Relaxed structures: PbTiO3/Ba0.5Sr0.5TiO3 on K0.5Na0.5TaO3(001)

Each layer is strained to the substrate's lattice, and an alloy is one ordered cell. In a superlattice, the layers' middles were held while the interfaces relaxed.

A superlattice of the two layers (Ba5O72Pb13Sr6Ti24), relaxed in r2SCAN:
120
Lattice="5.567 0 0 0 5.567 0 0 0 47.3216" pbc="T T T"
Ti 0 0.002 0.003
O 4.195 1.41 0.037
Ti 2.79 2.785 0.003
O 4.193 4.159 0.038
O 0.014 0 1.983
Ba 2.784 0 1.977
Sr 0 2.784 1.993
O 2.763 2.784 1.983
Ti 0 0 3.961
O 1.369 1.414 3.967
O 4.196 1.414 3.955
Ti 2.78 2.784 3.961
O 1.369 4.154 3.967
O 4.197 4.153 3.954
Ba 2.783 0 5.938
O 5.564 0 5.939
O 2.787 2.784 5.939
Sr 5.566 2.784 5.94
Ti 0 0 7.917
O 1.371 1.413 7.916
O 4.197 1.413 7.917
Ti 2.784 2.784 7.917
O 1.37 4.154 7.916
O 4.196 4.154 7.917
O 0 0 9.896
Ba 2.784 0 9.896
Sr 0 2.784 9.896
O 2.783 2.784 9.896
Ti 0 0 11.875
O 1.371 1.413 11.875
O 4.197 1.413 11.875
Ti 2.784 2.784 11.875
O 1.37 4.154 11.875
O 4.196 4.154 11.875
O 0 0 13.854
Ba 2.783 0 13.854
Sr 0 2.783 13.854
O 2.784 2.783 13.854
Ti 0.001 0 15.836
O 1.37 1.413 15.832
O 4.197 1.414 15.841
Ti 2.781 2.784 15.837
O 1.37 4.154 15.831
O 4.197 4.154 15.841
O 0.014 0 17.818
Ba 2.787 0 17.827
Sr 0.003 2.784 17.808
O 2.767 2.784 17.818
Ti 0.006 0 19.801
O 1.377 1.41 19.826
O 4.2 1.414 19.781
Ti 2.796 2.784 19.801
O 1.377 4.157 19.825
O 4.2 4.155 19.781
Sr 0.004 2.784 21.746
Pb 2.802 0 21.776
O 5.512 0 21.76
O 2.838 2.784 21.76
Ti 0.012 0 23.715
O 1.378 1.406 23.654
Ti 2.784 2.783 23.715
O 1.389 4.172 23.654
O 4.176 1.392 23.751
O 4.187 4.164 23.75
O 0.087 0 25.689
Pb 0.005 2.783 25.681
O 2.698 2.784 25.689
Pb 2.787 5.566 25.694
O 4.175 1.391 27.587
O 4.175 4.176 27.587
Ti 5.563 0 27.657
O 1.393 1.391 27.727
Ti 2.788 2.784 27.658
O 1.393 4.176 27.727
Pb 2.776 0.001 29.627
O 5.459 0 29.628
Pb 0.007 2.784 29.626
O 2.893 2.783 29.628
O 1.384 1.399 31.511
O 1.399 4.183 31.511
Ti 0 0 31.598
Ti 2.784 2.784 31.598
O 4.168 1.384 31.685
O 4.183 4.168 31.685
O 0.12 0 33.563
O 2.663 2.784 33.563
Pb 5.563 2.782 33.563
Pb 2.788 5.565 33.563
O 4.168 1.384 35.442
O 4.183 4.168 35.442
Ti 0 0 35.529
Ti 2.784 2.784 35.529
O 1.384 1.399 35.616
O 1.399 4.183 35.616
Pb 2.779 0.002 37.494
O 5.447 0 37.494
Pb 0.004 2.785 37.494
O 2.904 2.783 37.494
O 1.399 1.385 39.384
O 1.384 4.168 39.385
Ti 5.564 0 39.46
O 4.183 1.4 39.535
Ti 2.786 2.783 39.46
O 4.168 4.182 39.536
O 0.089 0 41.426
Pb 2.789 -0.001 41.424
O 2.695 2.783 41.426
Pb 5.562 2.783 41.431
O 4.162 1.378 43.34
O 4.183 4.169 43.34
Ti 0.009 0 43.392
O 1.387 1.398 43.444
Ti 2.779 2.784 43.392
O 1.407 4.189 43.444
Pb 2.798 0.003 45.324
O 2.842 2.783 45.359
Pb 5.563 2.787 45.396
O 5.506 5.566 45.359
O 1.382 1.403 47.312
O 1.38 4.162 47.312
